Relaxed structures from a DFT study of gaseous ZrMeCl3; name: trichloro(methyl)zirconium

They can include metastable forms and fragments. An ion may have rearranged or come apart. Learned potentials proposed many of the starting structures.

The cation of ZrMeCl3 (1 C, 3 Cl, 3 H and 1 Zr atoms, charge +1, doublet), relaxed in ωB97X-D3(BJ):
8
pbc="F F F"
Zr 0.653 -0.326 -0.799
C -0.862 0.434 1.055
H -1.315 -0.545 1.219
H -1.4 1.173 0.458
H -0.085 0.776 1.741
Cl 1.805 1.527 -1.415
Cl 1.947 -1.931 0.145
Cl -0.744 -1.108 -2.405

The anion of ZrMeCl3 (1 C, 3 Cl, 3 H and 1 Zr atoms, charge -1, doublet), relaxed in ωB97X-D3(BJ):
8
pbc="F F F"
Zr 0.559 -0.334 -0.794
C -0.636 0.406 0.969
H -1.239 -0.391 1.422
H -1.31 1.224 0.689
H 0.043 0.789 1.747
Cl 1.361 1.855 -1.512
Cl 1.566 -2.25 0.33
Cl -0.344 -1.298 -2.851
